Relaxed point defects in La2Hf2O7 (Fd-3m)

Each is one defect in a periodic cell, named by the atoms that it adds and removes. Nearby atoms may have rearranged, and its site needn't be the most stable one. Unless it was free, the lattice is the bulk crystal's, which may come from another functional.

O in place of one Hf atom (Hf15La16O57, charge +1, atomic moments summing to 0.8 μB), loosely relaxed in r2SCAN:
88
Lattice="0 10.7733 0 -10.7733 0 0 0 0 10.7733" pbc="T T T"
Hf -5.397 0.056 0.024
La -8.062 2.643 0.001
Hf -10.769 5.362 0.007
La -5.372 5.361 -0.001
La -10.769 10.744 -0.001
La -2.645 8.066 0.055
O -6.732 9.422 0.822
O -1.346 4.02 0.864
O -9.439 1.33 1.335
O -4.076 3.525 1.261
O -7.229 6.734 1.343
O -0.829 6.719 1.333
O -9.427 8.896 1.345
O -4.042 9.915 1.33
O -1.855 1.332 1.363
O -6.246 1.354 1.363
O -9.415 4.518 1.356
O -4.041 6.732 1.372
O -1.352 9.4 1.814
O -6.699 4.065 1.911
La -2.702 5.256 2.638
La -5.431 8.203 2.551
La -8.067 0.067 2.707
La -0.005 2.644 2.71
Hf -8.109 5.328 2.662
Hf -0.022 8.059 2.681
Hf -2.699 10.742 2.692
Hf -5.328 2.732 2.753
O -4.087 1.235 3.532
O -9.427 6.735 3.536
O -4.188 3.935 3.907
O -1.344 0.822 4.028
O -1.269 4.027 4.035
O -6.783 6.525 3.993
O -1.45 7.211 4.026
O -3.529 9.331 4.018
O -9.952 9.421 4.043
O -6.758 9.472 4.016
O -6.696 1.922 4.079
O -8.858 4.068 4.076
O -9.41 1.353 4.528
O -4.394 6.806 4.734
O -5.52 6.169 5.249
La -2.745 2.682 5.313
La -8.224 8.205 5.342
Hf -10.75 0.057 5.377
Hf -8.021 2.732 5.446
La -10.77 5.362 5.397
La -5.379 10.753 5.39
Hf -2.612 8.173 5.467
O -1.318 9.426 6.243
O -6.023 6.795 6.373
O -6.866 3.935 6.591
O -7.235 1.236 6.688
O -4.043 1.309 6.724
O -0.85 1.322 6.749
O -9.514 3.53 6.699
O -9.398 6.732 6.73
O -1.857 6.728 6.728
O -9.443 9.915 6.73
O -3.949 4.277 6.813
O -3.997 8.986 6.776
O -6.758 9.326 7.238
O -1.365 4.036 7.264
La -5.453 2.68 8.024
La -2.669 0.065 8.104
Hf -0.012 2.664 8.079
La -8.141 5.255 8.08
Hf -2.658 5.412 8.116
La -10.721 8.063 8.126
Hf -8.079 10.742 8.074
Hf -5.309 8.174 8.16
O -9.411 1.332 8.911
O -4.05 6.726 8.902
O -6.748 7.21 9.319
O -6.746 0.822 9.43
O -1.338 1.809 9.436
O -9.917 4.019 9.427
O -3.506 4.044 9.42
O -1.34 6.225 9.438
O -8.959 9.401 9.421
O -1.35 9.402 9.425
O -6.737 4.022 9.504
O -4.538 9.427 9.454
O -4.024 1.322 9.924
O -9.442 6.718 9.947
Hf -2.695 2.666 10.763
Hf -8.091 8.058 10.75

O in place of one Hf atom (Hf15La16O57, charge -1, atomic moments summing to 0.9 μB), loosely relaxed in r2SCAN:
88
Lattice="0 10.7733 0 -10.7733 0 0 0 0 10.7733" pbc="T T T"
Hf -0.008 5.403 0.003
Hf -8.09 8.106 0
La -2.704 8.096 0.003
Hf -2.684 2.712 0.057
O -6.765 9.453 0.846
O -1.322 4.043 0.864
O -9.438 1.37 1.346
O -6.257 1.35 1.3
O -9.436 4.546 1.344
O -7.285 6.707 1.285
O -4.048 6.744 1.283
O -0.884 6.751 1.348
O -9.449 8.957 1.336
O -4.038 9.962 1.34
O -1.808 1.36 1.373
O -4.008 3.538 1.507
O -6.726 4.053 1.866
O -1.389 9.432 1.855
Hf -5.476 2.603 2.618
Hf -2.714 0.023 2.722
La -0.046 2.717 2.676
Hf -8.076 5.432 2.708
La -2.656 5.494 2.703
Hf -0.012 8.105 2.697
La -8.12 10.714 2.665
La -5.39 8.003 2.784
O -4.05 1.426 3.546
O -9.501 6.705 3.498
O -6.859 6.498 3.923
O -6.799 1.76 3.983
O -9.94 9.452 4.021
O -6.748 9.466 4.039
O -1.356 0.84 4.059
O -1.392 4.046 4.056
O -8.92 4.051 4.056
O -1.277 7.263 4.085
O -3.564 9.515 4.086
O -3.899 6.807 4.195
O -4.845 3.982 4.312
O -9.485 1.35 4.521
O -5.628 4.755 5.152
Hf -8.165 2.603 5.306
Hf -2.77 8.013 5.332
La -5.415 0.03 5.369
La -0.009 5.414 5.377
La -8.002 8.008 5.396
Hf -0.045 10.724 5.405
La -2.615 2.689 5.535
O -6.466 3.977 5.931
O -1.377 9.409 6.257
O -7.239 1.426 6.733
O -9.501 6.745 6.734
O -1.938 6.691 6.703
O -4.078 8.856 6.708
O -9.443 9.964 6.746
O -4.031 1.26 6.753
O -0.833 1.36 6.753
O -9.278 3.538 6.773
O -3.846 4.111 6.939
O -6.592 6.807 6.883
O -1.192 4.102 7.244
O -6.699 9.516 7.228
Hf -5.454 8.012 8.015
La -2.745 10.657 8.041
Hf -8.064 0.025 8.071
Hf -10.727 2.713 8.101
Hf -2.72 5.343 8.067
La -8.08 5.495 8.128
La -0.01 8.09 8.078
La -5.248 2.689 8.172
O -4.083 6.691 8.85
O -9.411 1.361 8.979
O -6.727 0.84 9.43
O -6.733 4.047 9.394
O -1.358 6.241 9.427
O -8.934 9.435 9.398
O -4.53 9.408 9.406
O -1.347 9.438 9.437
O -1.331 1.911 9.453
O -9.918 4.045 9.46
O -6.702 7.265 9.508
O -3.545 4.101 9.592
O -4.03 1.357 9.95
O -9.436 6.752 9.898
La -8.111 2.718 10.742
Hf -5.379 10.725 10.739
La -0.023 0.044 10.759
La -5.405 5.415 10.772

O in place of one Hf atom (Hf15La16O57, charge -3, atomic moments summing to 0.9 μB), loosely relaxed in r2SCAN:
88
Lattice="0 10.7733 0 -10.7733 0 0 0 0 10.7733" pbc="T T T"
La -8.078 2.72 0.001
Hf -2.65 2.7 0.021
La -5.406 5.419 0.016
La -2.688 8.073 0.006
Hf -5.374 10.766 0.015
O -1.3 4.023 0.845
O -6.748 9.445 0.845
O -7.31 6.674 1.248
O -6.229 1.348 1.348
O -1.817 1.342 1.349
O -9.418 1.353 1.344
O -4.061 3.511 1.283
O -9.39 4.56 1.288
O -4.044 6.739 1.299
O -0.823 6.762 1.31
O -9.415 8.96 1.348
O -4.015 9.927 1.336
O -1.353 9.413 1.833
O -6.699 4.07 1.893
Hf -5.325 2.742 2.725
La -0.023 2.719 2.675
Hf -8.049 5.417 2.71
Hf 0 8.073 2.697
La -8.059 10.743 2.657
Hf -2.691 10.767 2.711
La -2.794 5.379 2.791
La -5.352 8.03 2.797
O -4.077 1.281 3.512
O -9.493 6.681 3.522
O -4.248 3.921 3.927
O -9.065 3.982 3.938
O -6.854 6.572 3.851
O -1.319 0.832 4.023
O -9.92 9.433 4.017
O -6.708 1.897 4.055
O -1.329 4.041 4.053
O -1.274 7.26 4.079
O -6.73 9.492 4.055
O -3.521 9.496 4.086
O -3.918 6.851 4.237
O -9.416 1.32 4.501
Hf -8.145 2.643 5.287
Hf -2.746 8.021 5.332
La -5.415 0.036 5.401
La -2.799 2.779 5.383
La -10.762 5.381 5.364
La -7.986 7.968 5.365
Hf -0.014 10.732 5.388
O -7.208 4.684 5.538
O -1.346 9.412 6.252
O -6.556 3.991 6.502
O -0.801 1.325 6.748
O -7.309 1.377 6.699
O -9.366 3.514 6.72
O -9.488 6.738 6.734
O -1.904 6.694 6.695
O -4.043 8.884 6.718
O -9.425 9.942 6.748
O -4.038 1.288 6.765
O -3.912 4.18 6.917
O -6.558 6.901 6.907
O -1.241 4.087 7.25
O -6.648 9.566 7.275
Hf -2.722 5.349 8.04
Hf -5.409 8.067 8.048
La -2.676 10.727 8.029
Hf -8.065 0.033 8.073
Hf -10.738 2.707 8.065
La -8.014 5.488 8.078
La -10.766 8.082 8.061
La -5.211 2.702 8.227
O -4.064 6.703 8.878
O -9.404 1.368 8.985
O -6.717 0.856 9.443
O -1.328 1.843 9.413
O -9.916 4.044 9.423
O -1.347 6.249 9.411
O -8.943 9.44 9.413
O -4.504 9.428 9.432
O -1.333 9.432 9.434
O -6.719 4.053 9.452
O -3.492 4.072 9.515
O -6.676 7.282 9.517
O -4.007 1.347 9.93
O -9.422 6.759 9.873
La -10.765 0.02 10.767
Hf -10.765 5.399 10.754
Hf -8.081 8.098 10.768

O in place of one Hf atom (Hf15La16O57, charge -5, atomic moments summing to 0.9 μB), loosely relaxed in r2SCAN:
88
Lattice="0 10.7733 0 -10.7733 0 0 0 0 10.7733" pbc="T T T"
La -5.392 5.383 -0.001
O -1.35 4.008 0.821
O -6.766 9.425 0.822
O -4.114 3.494 1.23
O -7.28 6.661 1.231
O -9.449 1.324 1.321
O -6.254 1.329 1.329
O -1.854 1.345 1.345
O -9.445 4.521 1.329
O -4.057 6.714 1.319
O -0.859 6.738 1.309
O -9.427 8.92 1.346
O -4.035 9.914 1.309
O -1.354 9.419 1.806
O -6.727 4.047 1.902
Hf -5.354 2.712 2.712
La -0.02 2.682 2.683
Hf -8.061 5.42 2.712
Hf -0.041 8.055 2.696
La -8.093 10.749 2.68
Hf -2.718 10.733 2.696
La -2.774 5.372 2.752
La -5.398 7.996 2.751
O -4.115 1.23 3.493
O -9.542 6.66 3.494
O -4.203 3.873 3.872
O -6.899 6.571 3.873
O -1.35 0.825 4.007
O -6.725 1.904 4.048
O -8.87 4.048 4.047
O -1.289 4.024 4.025
O -9.947 9.424 4.007
O -6.746 9.486 4.025
O -3.937 6.835 4.144
O -1.337 7.26 4.07
O -3.518 9.435 4.067
O -9.445 1.33 4.514
La -5.392 0.003 5.381
Hf -8.061 2.712 5.418
La -2.774 2.752 5.371
La -0.003 5.382 5.379
Hf -2.83 7.944 5.417
La -8.02 8.001 5.37
Hf -0.035 10.738 5.38
O -1.38 9.394 6.221
O -6.9 3.874 6.567
O -7.279 1.231 6.659
O -4.057 1.319 6.713
O -0.859 1.311 6.736
O -9.543 3.495 6.659
O -9.455 6.716 6.712
O -1.602 6.71 6.71
O -4.065 9.174 6.708
O -9.463 9.915 6.736
O -3.937 4.146 6.834
O -6.626 6.836 6.833
O -4.017 6.758 6.759
O -1.338 4.071 7.265
O -6.705 9.434 7.266
Hf -2.829 5.419 7.946
Hf -5.354 7.946 7.946
La -5.399 2.753 7.996
La -8.019 5.371 7.997
La -0.032 8.039 8.039
La -2.738 10.74 8.036
Hf -0.04 2.697 8.055
Hf -8.077 10.733 8.056
O -9.428 1.346 8.918
O -4.064 6.71 9.177
O -6.767 0.827 9.425
O -1.356 1.805 9.417
O -9.945 4.008 9.423
O -3.519 4.068 9.434
O -1.38 6.221 9.393
O -6.706 7.256 9.433
O -8.97 9.419 9.419
O -4.553 9.394 9.392
O -1.364 9.411 9.413
O -6.747 4.025 9.483
O -4.036 1.31 9.912
O -9.463 6.738 9.911
Hf -2.718 2.697 10.731
Hf -0.034 5.38 10.737
La -2.736 8.037 10.742
Hf -8.076 8.055 10.731
Hf -5.393 10.738 10.737
La -0.029 10.749 10.744
La -8.09 2.682 10.75

La in place of one O atom (Hf16La17O55, charge +1, atomic moments summing to 1.4 μB), loosely relaxed in r2SCAN:
88
Lattice="0 10.7733 0 -10.7733 0 0 0 0 10.7733" pbc="T T T"
Hf -8.038 8.106 0.035
La -2.717 8.181 0.027
O -1.35 4.061 0.803
O -6.613 9.442 0.794
O -3.757 10.141 1.078
O -9.433 1.368 1.322
O -1.684 1.406 1.286
O -4.005 3.74 1.308
O -9.464 4.527 1.329
O -0.872 6.717 1.337
O -4.049 6.793 1.34
O -7.278 6.719 1.404
O -9.364 8.839 1.448
O -6.762 4.044 1.77
O -1.219 9.436 1.793
Hf -2.439 0.048 2.642
La -0.008 2.771 2.615
La -2.64 5.432 2.636
La -5.399 0.024 2.669
Hf -5.315 2.966 2.675
Hf -8.158 5.325 2.691
Hf -0.022 7.995 2.702
La -5.568 7.703 2.831
La -8.506 10.643 2.823
O -3.756 1.614 3.317
O -9.461 6.67 3.578
O -1.221 0.899 4.031
O -6.611 1.903 4.025
O -8.949 3.951 4.004
O -1.348 4.061 4.011
O -1.41 7.204 4.014
O -3.456 9.51 3.958
O -4.46 4.133 4.079
O -6.799 6.087 4.089
O -10.056 9.331 4.135
O -6.878 9.368 4.095
O -9.363 1.244 4.629
O -4.132 6.782 4.58
La -2.719 2.662 5.282
Hf -2.733 8.124 5.341
Hf -8.036 2.657 5.361
La -0.045 5.344 5.422
La -8.168 8.019 5.446
Hf -5.394 5.366 5.47
Hf -0.023 10.763 5.471
La -5.567 10.633 5.761
O -6.714 3.995 6.267
O -1.412 9.453 6.266
O -7.277 1.287 6.746
O -4.049 1.347 6.674
O -0.872 1.355 6.749
O -9.411 3.526 6.709
O -1.879 6.757 6.708
O -4.135 8.877 6.68
O -4.048 4.532 6.767
O -9.487 6.69 6.774
O -6.299 6.714 6.75
O -9.462 9.885 6.795
O -1.326 4.074 7.206
O -6.8 9.375 7.373
La -2.64 0.058 8.035
Hf -8.157 0 8.139
Hf -0.002 2.734 8.054
La -5.332 2.757 8.055
La -8.121 5.357 8.11
Hf -2.667 5.404 8.06
Hf -5.395 7.996 8.097
La -0.045 8.044 8.121
O -9.464 1.363 8.936
O -4.049 6.698 8.927
O -4.462 9.389 9.328
O -6.76 0.921 9.421
O -1.35 1.893 9.407
O -9.918 4.071 9.395
O -6.716 4.053 9.413
O -3.517 4.053 9.413
O -1.327 6.261 9.392
O -1.347 9.457 9.406
O -6.714 7.203 9.471
O -8.948 9.463 9.515
O -4.005 1.385 9.728
O -9.412 6.758 9.936
Hf -5.316 0.015 10.501
La -0.008 0.079 10.694
La -5.331 5.411 10.706
Hf -0.002 5.412 10.732
La -8.068 2.7 10.765
Hf -2.704 2.71 10.757

La in place of one O atom (Hf16La17O55, charge +3), loosely relaxed in r2SCAN:
88
Lattice="0 10.7733 0 -10.7733 0 0 0 0 10.7733" pbc="T T T"
Hf -8.045 8.119 0.037
La -2.726 8.169 0.025
O -1.338 4.073 0.806
O -6.635 9.577 0.871
O -3.86 10.193 1.147
O -9.402 1.354 1.335
O -1.682 1.404 1.29
O -4.002 3.716 1.298
O -9.456 4.527 1.321
O -0.868 6.726 1.327
O -7.265 6.758 1.429
O -4.062 6.787 1.365
O -9.377 8.878 1.436
O -6.758 4.048 1.747
O -1.253 9.432 1.781
Hf -2.406 0.063 2.629
La -10.752 2.767 2.63
La -2.598 5.423 2.609
Hf -5.313 3.004 2.662
Hf -8.163 5.334 2.681
Hf -0.023 7.998 2.692
La -8.49 10.629 2.833
La -5.434 10.695 2.766
La -5.556 7.621 2.89
O -3.862 1.543 3.265
O -9.454 6.689 3.579
O -6.637 1.81 3.886
O -3.528 9.535 3.933
O -1.257 0.911 4.035
O -8.932 3.954 3.993
O -1.353 4.042 4.015
O -1.412 7.223 4.003
O -4.465 4.115 4.07
O -6.781 6.048 4.084
O -6.862 9.33 4.13
O -10.06 9.369 4.098
O -9.378 1.256 4.582
O -4.128 6.772 4.598
Hf -8.044 2.652 5.345
La -2.728 2.666 5.296
Hf -2.721 8.119 5.348
La -0.054 5.341 5.422
La -8.216 8.016 5.45
Hf -0.024 0.002 5.467
Hf -5.387 5.352 5.493
La -5.556 10.574 5.842
O -6.697 3.96 6.237
O -1.413 9.465 6.247
O -7.265 1.261 6.705
O -4.064 1.325 6.679
O -0.868 1.368 6.739
O -9.393 3.499 6.688
O -1.884 6.767 6.7
O -4.13 8.865 6.69
O -4.033 4.519 6.765
O -9.498 6.683 6.782
O -6.305 6.7 6.766
O -9.454 9.887 6.775
O -1.316 4.08 7.195
O -6.782 9.381 7.412
La -2.597 0.087 8.043
Hf -10.767 2.74 8.045
Hf -8.162 0.011 8.13
La -5.329 2.768 8.058
La -8.111 5.362 8.104
Hf -2.658 5.405 8.061
Hf -5.386 7.975 8.111
La -0.054 8.044 8.125
O -9.456 1.372 8.933
O -4.033 6.702 8.944
O -4.461 9.398 9.345
O -6.756 0.943 9.416
O -1.337 1.893 9.396
O -9.902 4.08 9.387
O -6.722 4.06 9.408
O -3.505 4.059 9.41
O -1.316 6.27 9.388
O -1.352 9.453 9.425
O -6.695 7.232 9.505
O -8.932 9.474 9.511
O -3.999 1.397 9.752
O -9.394 6.777 9.963
Hf -5.31 0.031 10.458
La -10.752 0.064 10.698
La -8.122 2.736 10.729
Hf -2.672 2.727 10.742
Hf -10.767 5.422 10.729
La -5.33 5.41 10.697

La in place of one O atom (Hf16La17O55, charge +5), loosely relaxed in r2SCAN:
88
Lattice="0 10.7733 0 -10.7733 0 0 0 0 10.7733" pbc="T T T"
Hf -8.078 8.104 0.023
O -1.348 4.08 0.819
O -6.654 9.71 0.884
O -3.917 10.273 1.133
O -1.659 1.398 1.293
O -4.048 3.626 1.306
O -9.453 4.52 1.304
O -0.865 6.727 1.319
O -9.343 1.339 1.35
O -7.265 6.766 1.425
O -4.046 6.764 1.361
O -9.399 8.883 1.432
O -6.744 3.999 1.751
O -1.291 9.413 1.795
Hf -2.404 0.076 2.617
La -10.735 2.756 2.644
La -2.564 5.422 2.612
Hf -8.151 5.323 2.667
Hf -0.031 7.987 2.696
La -5.47 10.722 2.738
Hf -5.268 3.102 2.816
La -5.537 7.594 2.893
La -8.562 10.596 2.863
O -3.921 1.556 3.172
O -9.437 6.695 3.574
O -6.651 1.802 3.759
O -3.648 9.572 3.899
O -8.94 3.962 3.994
O -1.338 4.03 4.018
O -1.424 7.216 3.994
O -1.295 0.899 4.055
O -4.382 4.188 4.106
O -6.741 5.995 4.054
O -6.786 9.347 4.118
O -10.08 9.353 4.114
O -9.399 1.259 4.577
O -4.143 6.796 4.62
Hf -8.077 2.666 5.359
La -2.653 2.701 5.392
La -0.048 5.36 5.401
La -8.212 8.039 5.431
Hf -2.724 8.108 5.36
Hf -5.39 5.379 5.528
Hf -0.032 10.771 5.478
La -5.538 10.57 5.873
O -6.685 3.946 6.198
O -1.424 9.474 6.255
O -7.265 1.265 6.697
O -4.045 1.33 6.7
O -0.865 1.375 6.738
O -9.389 3.502 6.692
O -1.893 6.772 6.694
O -4.144 8.845 6.668
O -4.039 4.52 6.782
O -9.481 6.703 6.761
O -6.349 6.706 6.759
O -9.439 9.891 6.771
O -1.321 4.071 7.179
O -6.743 9.409 7.471
La -2.561 0.08 8.046
Hf -0.003 2.737 8.044
Hf -8.15 0.023 8.143
La -5.338 2.764 8.071
La -8.11 5.373 8.091
Hf -2.661 5.4 8.065
Hf -5.389 7.937 8.085
La -0.049 8.063 8.109
O -9.454 1.389 8.941
O -4.039 6.682 8.944
O -4.381 9.359 9.274
O -1.349 1.881 9.387
O -3.493 4.048 9.417
O -9.913 4.083 9.383
O -6.736 4.064 9.404
O -1.321 6.283 9.395
O -1.337 9.448 9.441
O -6.744 0.938 9.469
O -6.682 7.27 9.521
O -8.94 9.472 9.504
O -4.048 1.388 9.846
O -9.389 6.772 9.96
Hf -5.264 10.649 10.361
La -10.735 0.052 10.707
Hf -2.664 2.722 10.747
La -8.221 2.794 10.67
La -5.336 5.394 10.705
Hf -0.003 5.422 10.731
La -2.652 8.074 10.771

La in place of one O atom (Hf16La17O55, charge -1), loosely relaxed in r2SCAN:
88
Lattice="0 10.7733 0 -10.7733 0 0 0 0 10.7733" pbc="T T T"
Hf -2.831 2.65 0.044
La -2.721 8.172 0.035
La -7.98 2.619 0.072
O -6.607 9.403 0.645
O -1.332 4.003 0.812
O -9.526 1.38 1.311
O -1.796 1.364 1.329
O -9.443 4.546 1.347
O -4.038 6.784 1.321
O -3.903 9.943 1.284
O -3.927 3.896 1.363
O -7.261 6.747 1.383
O -0.871 6.705 1.353
O -9.371 8.847 1.425
O -6.722 4.074 1.761
O -1.26 9.43 1.807
La -5.772 0.225 2.467
La -0.04 2.78 2.591
Hf -5.269 2.954 2.605
Hf -8.115 5.365 2.692
La -2.662 5.464 2.688
Hf -0.021 7.998 2.694
Hf -2.534 10.769 2.697
La -5.486 7.908 2.751
La -8.52 10.617 2.846
O -3.903 1.408 3.518
O -9.422 6.711 3.567
O -1.261 0.886 4.038
O -8.961 4.006 4.02
O -1.34 4.063 4.031
O -3.418 9.445 4.021
O -6.608 2.05 4.06
O -4.403 4.102 4.086
O -6.748 6.132 4.058
O -1.357 7.192 4.05
O -6.844 9.324 4.136
O -10.11 9.377 4.089
O -9.37 1.265 4.617
O -4.083 6.771 4.557
La -2.722 2.657 5.294
Hf -8.039 2.693 5.362
La -0.021 5.327 5.434
Hf -5.375 5.373 5.425
Hf -2.702 8.089 5.376
La -8.073 8 5.463
Hf -0.021 10.771 5.468
La -5.484 10.712 5.556
O -6.734 4.046 6.273
O -1.358 9.415 6.277
O -7.262 1.306 6.715
O -4.04 1.367 6.679
O -9.43 3.536 6.728
O -6.235 6.741 6.724
O -1.864 6.722 6.743
O -4.085 8.901 6.692
O -0.87 1.34 6.761
O -4.051 4.538 6.767
O -9.466 6.687 6.78
O -9.423 9.894 6.754
O -1.342 4.047 7.233
O -6.749 9.406 7.327
La -2.664 0.005 8
La -5.35 2.744 8.04
Hf -0.016 2.713 8.101
La -8.134 5.324 8.143
Hf -2.683 5.374 8.093
Hf -5.376 8.041 8.091
La -0.022 8.033 8.139
Hf -8.116 10.772 8.098
O -9.443 1.345 8.916
O -4.053 6.7 8.922
O -6.721 0.929 9.39
O -6.729 4.04 9.427
O -3.578 4.032 9.437
O -9.939 4.072 9.395
O -1.344 6.24 9.421
O -6.734 7.195 9.419
O -4.404 9.381 9.362
O -1.34 9.439 9.404
O -1.331 1.887 9.466
O -8.959 9.447 9.46
O -3.926 1.329 9.57
O -9.431 6.738 9.925
Hf -5.269 0.087 10.512
La -0.039 0.104 10.686
La -5.35 5.426 10.719
Hf -0.017 5.366 10.754
Hf -8.039 8.104 10.772

La in place of one O atom (Hf16La17O55, charge -3), loosely relaxed in r2SCAN:
88
Lattice="0 10.7733 0 -10.7733 0 0 0 0 10.7733" pbc="T T T"
La -2.68 8.094 0.026
La -8.152 2.624 0.07
O -1.334 4.075 0.751
O -6.698 9.439 0.75
O -6.039 1.389 1.303
O -9.384 4.734 1.304
O -4.039 6.733 1.338
O -0.922 6.705 1.346
O -4.068 9.852 1.345
O -2.07 1.313 1.38
O -4.006 3.604 1.355
O -7.169 6.768 1.354
O -9.46 8.702 1.38
O -6.698 4.075 1.884
O -1.389 9.384 1.994
La -10.34 0.428 2.268
La -7.68 0.127 2.561
La -10.648 3.097 2.567
Hf -5.331 2.781 2.725
Hf -7.992 5.444 2.725
La -2.735 5.391 2.711
La -5.379 8.038 2.71
Hf -0.059 7.95 2.751
Hf -2.822 10.714 2.75
O -4.068 1.345 3.614
O -9.427 6.705 3.614
O -6.699 1.938 4.028
O -8.835 4.076 4.029
O -1.392 0.693 4.084
O -4.492 4.08 4.07
O -1.379 4.094 4.076
O -6.692 6.282 4.07
O -1.403 7.139 4.093
O -10.081 9.379 4.086
O -6.681 9.396 4.073
O -3.634 9.371 4.093
O -4.055 6.718 4.353
O -9.462 1.311 4.754
Hf -8.069 2.704 5.379
La -2.681 2.667 5.374
La -0.018 5.394 5.43
La -8.107 8.093 5.373
La -5.379 10.757 5.429
Hf -5.277 5.496 5.537
Hf -2.836 7.937 5.528
Hf -0.058 10.715 5.515
O -6.714 4.06 6.281
O -1.401 9.373 6.325
O -7.171 1.337 6.698
O -4.042 1.36 6.734
O -9.435 3.602 6.699
O -4.039 4.319 6.732
O -9.414 6.732 6.733
O -6.454 6.735 6.731
O -1.66 6.719 6.747
O -4.054 9.115 6.747
O -0.92 1.346 6.761
O -9.427 9.853 6.761
O -1.376 4.081 7.184
O -6.691 9.397 7.183
Hf -0.031 2.781 8.025
Hf -2.844 5.497 7.969
Hf -5.276 7.93 7.969
Hf -7.991 10.741 8.025
La -5.395 2.707 8.086
La -8.066 5.38 8.086
La -0.017 8.037 8.071
La -2.735 10.758 8.071
O -9.385 1.388 8.733
O -4.038 6.735 9.149
O -6.699 0.816 9.392
O -1.334 1.938 9.392
O -9.957 4.075 9.392
O -3.591 4.062 9.407
O -1.376 6.282 9.385
O -6.712 7.183 9.405
O -8.836 9.438 9.391
O -4.491 9.397 9.384
O -1.377 9.396 9.37
O -6.758 4.015 9.455
O -4.006 1.34 9.859
O -9.435 6.767 9.859
La -10.647 0.127 10.378
Hf -0.03 5.443 10.684
Hf -5.329 10.743 10.683
Hf -2.687 2.706 10.76
La -5.393 5.382 10.763
Hf -8.068 8.086 10.759

La in place of one O atom (Hf16La17O55, charge +2, atomic moments summing to 0.8 μB), loosely relaxed in r2SCAN:
88
Lattice="0 10.7733 0 -10.7733 0 0 0 0 10.7733" pbc="T T T"
Hf -8.043 8.104 0.031
La -2.713 8.175 0.031
O -1.346 4.066 0.805
O -6.633 9.476 0.82
O -3.807 10.163 1.137
O -9.407 1.352 1.339
O -1.679 1.404 1.288
O -4.011 3.718 1.306
O -9.462 4.53 1.326
O -0.871 6.72 1.333
O -4.05 6.787 1.342
O -7.27 6.72 1.403
O -9.363 8.854 1.449
O -6.771 4.023 1.767
O -1.224 9.436 1.781
Hf -2.403 0.051 2.639
La -10.763 2.776 2.619
La -2.629 5.431 2.631
La -5.467 0.004 2.689
Hf -5.316 2.992 2.682
Hf -8.157 5.329 2.69
Hf -0.019 7.988 2.697
La -5.561 7.697 2.835
La -8.514 10.615 2.849
O -3.805 1.556 3.292
O -9.454 6.681 3.579
O -3.492 9.534 3.934
O -1.225 0.909 4.029
O -6.63 1.871 3.993
O -8.946 3.954 4.004
O -1.348 4.055 4.01
O -1.411 7.216 4.006
O -4.447 4.112 4.09
O -6.787 6.074 4.084
O -10.068 9.363 4.103
O -6.889 9.352 4.109
O -9.361 1.242 4.613
O -4.127 6.78 4.575
La -2.716 2.658 5.289
Hf -2.734 8.131 5.334
Hf -8.04 2.66 5.363
La -0.046 5.348 5.423
Hf -5.386 5.365 5.475
La -8.157 7.999 5.463
Hf -0.019 10.768 5.478
La -5.562 10.628 5.768
O -6.707 3.989 6.255
O -1.412 9.46 6.254
O -7.268 1.288 6.746
O -4.051 1.346 6.68
O -0.871 1.361 6.746
O -9.405 3.521 6.707
O -6.295 6.715 6.749
O -1.89 6.766 6.699
O -4.13 8.883 6.68
O -4.044 4.529 6.769
O -9.49 6.688 6.776
O -9.454 9.884 6.785
O -1.322 4.077 7.199
O -6.787 9.382 7.384
La -2.628 0.064 8.036
Hf -0.001 2.737 8.05
Hf -8.156 0.001 8.135
La -5.329 2.765 8.056
La -8.118 5.361 8.106
Hf -2.665 5.408 8.057
Hf -5.387 7.992 8.098
La -0.047 8.044 8.117
O -9.461 1.366 8.933
O -4.046 6.696 8.931
O -4.447 9.378 9.349
O -6.771 0.923 9.445
O -1.346 1.893 9.402
O -9.906 4.067 9.4
O -6.723 4.054 9.414
O -3.51 4.055 9.413
O -1.323 6.267 9.39
O -1.347 9.457 9.412
O -6.707 7.216 9.477
O -8.946 9.464 9.512
O -4.01 1.388 9.752
O -9.407 6.76 9.941
Hf -5.314 0.009 10.474
La -10.764 0.075 10.688
La -8.106 2.72 10.745
Hf -2.686 2.72 10.749
La -5.33 5.412 10.701
Hf -0.001 5.416 10.729
